Relaxed structures: GaN/In0.125Al0.8125Ga0.0625N on GaN(0001)

Each layer is strained to the substrate's lattice, and an alloy is one quasirandom cell.

A superlattice of the two layers (Al19Ga25In4N48), relaxed in r2SCAN:
96
Lattice="6.364 0 0 -3.182 5.5114 0 0 0 30.7343" pbc="T T T"
N 4.77 0.913 0.582
N 0.011 3.649 0.624
N 3.165 3.649 0.622
N 1.589 0.909 0.85
Ga -0.029 1.833 1.327
Ga 3.206 1.833 1.327
Ga -1.594 4.547 1.296
Ga 1.588 4.588 1.27
N 1.59 4.588 3.235
N -0.016 1.833 3.273
N 3.196 1.833 3.273
N -1.593 4.567 3.255
Ga 1.59 0.905 3.861
Ga 4.772 0.904 3.902
Ga 0.001 3.669 3.889
Ga 3.178 3.669 3.889
N 1.591 0.913 5.825
N 0.003 3.672 5.842
N 3.179 3.672 5.842
N 4.773 0.911 5.851
Ga 0.004 1.833 6.464
Ga 3.177 1.833 6.464
Ga -1.591 4.591 6.464
Ga 1.591 4.587 6.479
N 0.004 1.839 8.42
N 3.18 1.839 8.42
N -1.59 4.594 8.42
N 1.592 4.591 8.431
Ga 4.774 0.922 9.042
Ga 1.592 0.918 9.054
Ga -0.002 3.675 9.055
Ga 3.186 3.675 9.055
N 1.593 0.921 11.01
N 4.775 0.927 10.991
N -0.003 3.68 11.011
N 3.189 3.68 11.011
Ga -0.002 1.839 11.63
Ga 3.188 1.839 11.63
Ga 1.593 4.605 11.619
Ga -1.589 4.601 11.653
N -0.004 1.838 13.58
N 3.193 1.838 13.58
N -1.588 4.605 13.625
N 1.594 4.613 13.561
Ga 4.776 0.921 14.235
Ga 1.595 0.951 14.226
Ga 0.028 3.674 14.199
Ga 3.16 3.674 14.201
N 0.143 3.614 16.133
N 3.049 3.614 16.137
N 4.777 0.917 16.212
N 1.596 1.077 16.183
Al -0.006 1.865 16.768
Al 3.197 1.864 16.772
In -1.585 4.58 16.787
Al 1.594 4.588 16.799
N -0.123 1.931 18.654
N 3.313 1.928 18.663
N 1.593 4.595 18.736
N -1.585 4.458 18.893
Al 4.781 0.939 19.306
In 1.593 0.967 19.383
Al 0.01 3.666 19.382
Al 3.18 3.67 19.374
N 4.815 0.9 21.221
N 0.012 3.659 21.295
N 3.173 3.701 21.276
N 1.557 0.898 21.494
Al -0.023 1.838 21.917
Ga 3.214 1.837 21.919
Al -1.591 4.565 21.91
Al 1.592 4.598 21.857
N 1.588 4.608 23.745
N -0.031 1.837 23.794
N 3.2 1.836 23.849
N -1.595 4.577 23.818
Al 1.579 0.937 24.344
Al 0.022 3.668 24.347
Al 4.774 0.907 24.395
Al 3.152 3.674 24.357
N 1.584 1.066 26.237
N 0.136 3.612 26.212
N 3.04 3.617 26.219
N 4.772 0.905 26.291
Al -0.01 1.857 26.849
Al 3.184 1.857 26.843
In -1.592 4.58 26.877
Al 1.587 4.582 26.893
N -0.128 1.92 28.739
N 3.303 1.919 28.736
N 1.587 4.59 28.826
N -1.594 4.453 28.981
Al 4.769 0.935 29.389
In 1.588 0.962 29.48
Al 0.005 3.658 29.457
Al 3.17 3.657 29.454

A superlattice of the two layers (Al19Ga26In3N48), relaxed in r2SCAN:
96
Lattice="6.364 0 0 -3.182 5.5114 0 0 0 30.7343" pbc="T T T"
N -1.597 4.564 0.633
N 1.585 4.587 0.614
N -0.023 1.831 0.653
N 3.188 1.83 0.706
Ga 1.577 0.899 1.267
Ga 4.773 0.899 1.311
Ga -0.003 3.667 1.285
Ga 3.173 3.674 1.294
N 1.583 0.907 3.235
N -0.003 3.667 3.244
N 3.174 3.67 3.25
N 4.77 0.905 3.261
Ga -0.002 1.829 3.878
Ga 3.172 1.827 3.872
Ga -1.596 4.585 3.878
Ga 1.585 4.582 3.89
N -0.001 1.831 5.837
N 3.178 1.831 5.833
N -1.593 4.586 5.837
N 1.588 4.585 5.845
Ga 1.589 0.912 6.469
Ga 4.77 0.915 6.467
Ga -0.004 3.667 6.472
Ga 3.181 3.666 6.469
N 1.592 0.915 8.428
N 4.774 0.918 8.428
N -0.001 3.67 8.431
N 3.185 3.67 8.429
Ga 0.003 1.832 9.064
Ga 3.181 1.833 9.064
Ga -1.59 4.592 9.064
Ga 1.593 4.591 9.054
N 0.007 1.835 11.025
N 3.183 1.835 11.025
N -1.588 4.597 11.024
N 1.595 4.594 11.007
Ga 4.777 0.914 11.647
Ga 0.009 3.678 11.642
Ga 3.181 3.677 11.645
Ga 1.595 0.919 11.672
N 1.598 0.922 13.646
N 4.778 0.911 13.6
N 0.016 3.683 13.594
N 3.178 3.682 13.598
Ga -0.014 1.855 14.234
Ga 3.208 1.853 14.24
Ga -1.583 4.571 14.235
Ga 1.596 4.594 14.265
N -0.122 1.92 16.176
N 3.315 1.917 16.186
N -1.583 4.447 16.177
N 1.594 4.595 16.253
In 1.594 0.92 16.83
Al 4.782 0.934 16.806
Al -0.007 3.673 16.822
Al 3.2 3.678 16.814
N 4.817 0.907 18.709
N -0.003 3.678 18.746
N 3.194 3.722 18.724
N 1.56 0.901 18.949
Al 1.595 4.603 19.315
Al -0.018 1.85 19.377
Ga 3.213 1.851 19.376
Al -1.587 4.578 19.397
N 1.592 4.609 21.21
N -0.024 1.846 21.261
N 3.201 1.845 21.314
N -1.592 4.585 21.301
Al 1.584 0.947 21.823
Al 0.028 3.674 21.823
Al 3.154 3.679 21.835
Al 4.777 0.913 21.86
N 1.588 1.072 23.719
N 0.141 3.618 23.689
N 3.043 3.622 23.699
N 4.775 0.911 23.763
Al -0.008 1.864 24.329
Al 3.189 1.863 24.327
In -1.587 4.583 24.358
Al 1.589 4.587 24.374
N -0.13 1.929 26.22
N 3.309 1.926 26.225
N 1.587 4.594 26.312
N -1.589 4.457 26.465
Al 4.775 0.939 26.883
Al 3.174 3.666 26.946
In 1.588 0.97 26.953
Al 0.006 3.662 26.955
N 4.809 0.896 28.811
N 0.01 3.652 28.871
N 3.167 3.694 28.85
N 1.553 0.895 29.061
Al 1.588 4.587 29.445
Al -0.021 1.835 29.502
Ga 3.202 1.834 29.503
Al -1.594 4.558 29.47
